Relaxed surfaces of NiGa3Co2 (P-3m1)

Miller indices refer to the conventional cell with roughly a = 4.1 Å, c = 5.0 Å. A slab's termination, or an adsorbate's site, needn't be the most stable one. Unless it was free, the lattice is the bulk crystal's, which may come from another functional.

A (11-20) slab (12 Co, 18 Ga and 6 Ni atoms, net moment 12.7 μB), relaxed in r2SCAN:
36
Lattice="4.9688 0 0 0 7.0324 0 0 0 24.1704" pbc="T T F"
Ga 2.484 0 6.915
Ga 0.892 2.306 6.879
Ga 4.076 4.727 6.879
Co 3.396 2.358 7.032
Co 1.573 4.674 7.032
Ni 0 0 7.1
Ga 4.133 1.172 9.033
Ga 2.484 3.516 9.014
Ga 0.836 5.861 9.033
Co 1.655 1.174 9.065
Ni 0 3.516 9.075
Co 3.314 5.859 9.065
Ni 0 0 11.083
Ga 2.484 0 11.077
Ga 0.85 2.345 11.07
Co 3.328 2.339 11.066
Co 1.641 4.693 11.066
Ga 4.119 4.688 11.07
Co 1.641 1.177 13.104
Ga 4.119 1.171 13.101
Ni 0 3.516 13.087
Ga 2.484 3.516 13.093
Ga 0.85 5.861 13.101
Co 3.328 5.856 13.104
Ni 0 0 15.096
Ga 0.836 2.344 15.137
Co 3.314 2.342 15.105
Co 1.655 4.69 15.105
Ga 4.133 4.688 15.137
Ga 2.484 0 15.157
Co 1.573 1.158 17.139
Ni 0 3.516 17.07
Co 3.396 5.874 17.139
Ga 4.076 1.21 17.292
Ga 2.484 3.516 17.255
Ga 0.892 5.822 17.292

A (10-12) slab (12 Co, 18 Ga and 6 Ni atoms, net moment 12.2 μB), relaxed in r2SCAN:
36
Lattice="4.0602 0 0 0 8.6107 0 0 0 24.1922" pbc="T T F"
Ga 2.03 1.454 6.878
Ga 2.03 4.306 6.927
Ga 2.03 7.147 6.913
Co 0 0.023 7.047
Ni 0 2.864 7.105
Co 0 5.714 7.077
Ga 0 4.308 9.046
Ga 0 7.166 9.018
Ga 0 1.428 9.054
Co 2.03 2.858 9.061
Co 2.03 5.746 9.113
Ni 2.03 8.602 9.075
Ga 2.03 1.424 11.079
Co 0 2.87 11.08
Ga 2.03 4.289 11.076
Ni 0 5.739 11.09
Ga 2.03 7.185 11.105
Co 0 8.595 11.072
Co 2.03 0.003 13.12
Ga 0 1.413 13.087
Ni 2.03 2.858 13.102
Ga 0 4.309 13.116
Co 2.03 5.727 13.112
Ga 0 7.174 13.113
Co 0 2.851 15.08
Ga 2.03 4.289 15.146
Co 0 5.74 15.131
Ga 2.03 7.17 15.138
Ni 0 8.607 15.117
Ga 2.03 1.431 15.174
Co 2.03 2.884 17.116
Ni 2.03 5.733 17.087
Co 2.03 8.574 17.145
Ga 0 1.45 17.279
Ga 0 4.291 17.265
Ga 0 7.143 17.315

A (10-13) slab (28 Co, 42 Ga and 14 Ni atoms, net moment 27.8 μB), relaxed in r2SCAN:
84
Lattice="8.1203 0 0 2.0301 11.6603 0 0 0 24.5086" pbc="T T F"
Ni 8.119 0.239 7.286
Ga 2.053 1.457 7.27
Ga 6.063 1.456 7.284
Co 4.057 2.875 7.633
Co 8.119 2.851 7.596
Ga 2.026 4.261 7.655
Ga 6.089 4.256 7.657
Co 4.062 5.675 8.052
Co 8.11 5.672 8.056
Ga 2.027 7.093 8.106
Ga 6.089 7.1 8.095
Ga 2.028 9.837 8.519
Ni 4.071 8.424 8.564
Ni 8.106 8.432 8.575
Ga 6.089 9.887 8.624
Co 4.011 11.238 8.956
Co 8.165 11.234 8.977
Ga 4.06 0.979 9.122
Ga 8.115 1.118 9.382
Co 2.066 2.489 9.589
Co 6.048 2.485 9.607
Ga 4.061 3.91 9.781
Ga 8.117 3.885 9.766
Ni 2.028 5.3 10.031
Ni 6.091 5.292 10.044
Ga 4.058 6.711 10.268
Ga 8.121 6.704 10.265
Co 2.024 8.131 10.472
Co 6.094 8.111 10.489
Ga 4.055 9.529 10.704
Ga 8.123 9.54 10.733
Co 2.028 10.954 11.039
Co 6.09 10.976 10.959
Ga 2.035 0.681 11.209
Ga 6.083 0.682 11.236
Ni 4.055 2.105 11.506
Ni 8.122 2.137 11.582
Ga 6.083 3.532 11.821
Ga 2.036 3.554 11.799
Co 4.062 4.947 12.021
Co 8.119 4.935 12.012
Ga 2.03 6.357 12.254
Ga 6.09 6.357 12.254
Co 4.061 7.779 12.497
Co 8.119 7.767 12.487
Ga 2.024 9.16 12.709
Ga 6.097 9.182 12.688
Ni 4.059 10.578 12.927
Ni 8.125 10.609 13.003
Ga 4.067 0.371 13.273
Ga 8.116 0.372 13.299
Co 6.091 1.738 13.549
Co 2.032 1.76 13.47
Ga 4.058 3.174 13.776
Ga 8.125 3.185 13.804
Co 2.036 4.583 14.037
Co 6.087 4.603 14.02
Ga 4.06 6.01 14.243
Ga 8.123 6.003 14.241
Ni 2.032 7.414 14.478
Ni 6.09 7.422 14.464
Ga 4.064 8.829 14.742
Ga 8.12 8.804 14.727
Co 1.994 10.225 14.919
Co 6.133 10.229 14.902
Ga 4.066 11.596 15.127
Ga 6.09 0.075 15.387
Co 4.015 1.48 15.532
Co 8.169 1.476 15.553
Ga 6.091 2.827 15.885
Ni 4.075 4.282 15.934
Ni 8.109 4.291 15.945
Ga 2.032 2.877 15.989
Ga 2.033 5.621 16.403
Ga 6.091 5.614 16.414
Co 4.07 7.042 16.452
Co 8.119 7.039 16.456
Ga 2.035 8.453 16.854
Ga 6.091 8.458 16.851
Co 8.123 9.839 16.875
Co 4.061 9.863 16.913
Ni 2.032 0.815 17.222
Ga 2.008 11.257 17.238
Ga 6.117 11.259 17.225

A (10-10) slab (12 Co, 18 Ga and 6 Ni atoms, net moment 11.6 μB), relaxed in r2SCAN:
36
Lattice="4.9688 0 0 0 8.1203 0 0 0 24.5686" pbc="T T F"
Ga 2.455 8.114 7.094
Ni 0.012 0.003 7.302
Ga 4.077 6.028 8.032
Ga 4.107 2.093 8.057
Co 1.601 6.144 8.24
Co 1.635 1.976 8.257
Ga 0.823 4.057 9.204
Co 3.291 4.058 9.269
Ga 0.854 0.003 9.478
Co 3.336 0.002 9.465
Ga 2.501 2.048 10.534
Ga 2.469 6.068 10.496
Ni 4.939 6.061 10.512
Ni 0.01 2.053 10.556
Ga 4.15 0.008 11.742
Co 1.619 4.052 11.673
Ga 4.099 4.053 11.652
Co 1.678 0.009 11.76
Ga 0.819 6.082 12.827
Co 3.291 6.081 12.808
Ga 0.869 2.037 12.917
Co 3.35 2.038 12.896
Ga 2.468 4.042 14.035
Ni 4.959 4.037 14.013
Ni 0.03 0.029 14.056
Ga 2.5 0.022 14.072
Co 1.633 6.088 15.103
Ga 4.115 6.087 15.09
Co 1.678 2.033 15.299
Ga 4.146 2.034 15.364
Co 3.334 4.114 16.311
Co 3.368 8.066 16.329
Ga 0.892 0.062 16.537
Ga 0.862 3.997 16.512
Ni 4.956 6.088 17.267
Ga 2.514 6.096 17.475
